Relaxed surfaces of ThCoC2 (Amm2)

Miller indices refer to the conventional cell with roughly a = 3.8 Å, b = 4.5 Å, c = 6.1 Å. A slab's termination, or an adsorbate's site, needn't be the most stable one. Unless it was free, the lattice is the bulk crystal's, which may come from another functional.

A (111) slab (6 C, 3 Co and 3 Th atoms), relaxed in RPBE with the first 5 atoms held:
12
Lattice="3.817 0 0 1.0822 5.3073 0 0 0 22.1385" pbc="T T F"
C 2.998 1 7.019
C 0.064 0.053 7.426
Th 1.125 2.568 7.538
Co 2.997 4.912 7.828
C 2.971 3.534 9.211
Th 3.741 0.05 10.144
C 3.839 2.81 10.07
Co 1.91 2.427 10.464
C 1.896 1.144 11.963
C 2.686 0.172 12.653
Th 3.765 2.809 12.749
Co 1.84 5.106 12.771

A (111) slab (6 C, 3 Co and 3 Th atoms), relaxed in RPBE with the first 7 atoms held:
12
Lattice="3.817 0 0 1.0822 5.3073 0 0 0 22.1385" pbc="T T F"
Th 3.768 2.762 6.91
Co 1.851 5.071 6.863
C 2.696 0.135 6.993
C 1.905 1.104 7.688
Co 1.908 2.375 9.211
Th 4.875 5.295 9.49
C 3.822 2.749 9.603
C 2.973 3.484 10.468
Co 2.998 4.894 11.816
Th 1.128 2.549 12.114
C 0.065 0.031 12.217
C 3 0.978 12.628

A (111) slab with C added as an adsorbate (13 C, 6 Co and 6 Th atoms), relaxed in RPBE with the first 10 atoms held:
25
Lattice="-2.7348 5.3073 0 -4.8992 -5.3073 0 0 0 22.1385" pbc="T T F"
C -4.636 1 7.019
C -0.819 1 7.019
C -7.57 0.053 7.426
C -3.753 0.053 7.426
Th -3.774 -2.739 7.538
Th -2.692 2.568 7.538
Co -5.719 -0.395 7.828
Co -1.902 -0.395 7.828
C -5.745 -1.773 9.211
C -1.928 -1.773 9.211
C -3.803 2.798 10.048
C -4.881 -2.499 10.057
Th -3.905 0.068 10.115
Th -0.118 0.046 10.19
Co -3 -2.837 10.516
Co -1.926 2.463 10.46
C -1.952 1.098 11.892
C -5.685 1.128 11.982
Co -6.828 -0.286 12.649
C -4.917 0.101 12.608
Th -4.96 -2.558 12.813
Co -3.066 -0.324 12.767
C -1.063 0.168 12.847
Th -3.777 2.68 12.836
C -1.94 1.158 13.493

A (111) slab with C added as an adsorbate (13 C, 6 Co and 6 Th atoms), relaxed in RPBE with the first 10 atoms held:
25
Lattice="-2.7348 5.3073 0 -4.8992 -5.3073 0 0 0 22.1385" pbc="T T F"
C -4.636 1 7.019
C -0.819 1 7.019
C -7.57 0.053 7.426
C -3.753 0.053 7.426
Th -3.774 -2.739 7.538
Th -2.692 2.568 7.538
Co -5.719 -0.395 7.828
Co -1.902 -0.395 7.828
C -5.745 -1.773 9.211
C -1.928 -1.773 9.211
C -4.892 -2.505 10.073
Th -0.053 0.034 10.133
C -3.825 2.78 10.058
Th -3.832 0.017 10.171
Co -3.005 -2.921 10.426
Co -1.935 2.443 10.464
C -5.726 1.048 11.816
C -2.004 1.044 11.861
C -4.962 0.175 12.6
C -1.196 0.167 12.598
Co -6.946 -0.173 12.725
Th -4.946 -2.574 12.867
Th -3.94 2.748 12.864
Co -3.106 -0.195 13.059
C -3.085 -1.727 13.965

A (111) slab with C added as an adsorbate (13 C, 6 Co and 6 Th atoms), relaxed in RPBE with the first 10 atoms held:
25
Lattice="-2.7348 5.3073 0 -4.8992 -5.3073 0 0 0 22.1385" pbc="T T F"
C -4.636 1 7.019
C -0.819 1 7.019
C -7.57 0.053 7.426
C -3.753 0.053 7.426
Th -3.774 -2.739 7.538
Th -2.692 2.568 7.538
Co -5.719 -0.395 7.828
Co -1.902 -0.395 7.828
C -5.745 -1.773 9.211
C -1.928 -1.773 9.211
C -4.897 -2.512 10.069
Th -0.04 0.01 10.141
C -3.803 2.803 10.076
Th -3.851 0.02 10.152
Co -3.005 -2.902 10.399
Co -1.921 2.392 10.468
C -5.783 1.107 11.811
C -1.973 1.067 11.949
C -1.172 0.151 12.685
C -5.01 0.366 12.709
Th -3.858 2.86 12.749
Th -4.937 -2.706 12.779
Co -3.094 -0.223 12.929
Co -6.928 -0.215 12.962
C -4.871 -0.51 13.774

A (111) slab with CH3 added as an adsorbate (13 C, 6 Co, 3 H and 6 Th atoms), relaxed in RPBE with the first 10 atoms held:
28
Lattice="-2.7348 5.3073 0 -4.8992 -5.3073 0 0 0 22.1385" pbc="T T F"
C -4.636 1 7.019
C -0.819 1 7.019
C -7.57 0.053 7.426
C -3.753 0.053 7.426
Th -3.774 -2.739 7.538
Th -2.692 2.568 7.538
Co -5.719 -0.395 7.828
Co -1.902 -0.395 7.828
C -5.745 -1.773 9.211
C -1.928 -1.773 9.211
C -4.881 -2.492 10.077
Th -0.067 0.057 10.128
C -3.802 2.8 10.061
Th -3.873 0.04 10.164
Co -2.99 -2.898 10.442
Co -1.915 2.438 10.472
C -5.704 1.118 11.923
C -1.961 1.093 11.944
C -4.941 0.147 12.627
C -1.122 0.18 12.63
Co -6.874 -0.254 12.701
Th -4.893 -2.521 12.765
Th -3.872 2.812 12.752
Co -3.013 -0.248 12.948
C -3.099 -1.42 14.705
H -2.373 -2.204 15.057
H -4.064 -1.785 15.144
H -2.864 -0.548 15.34
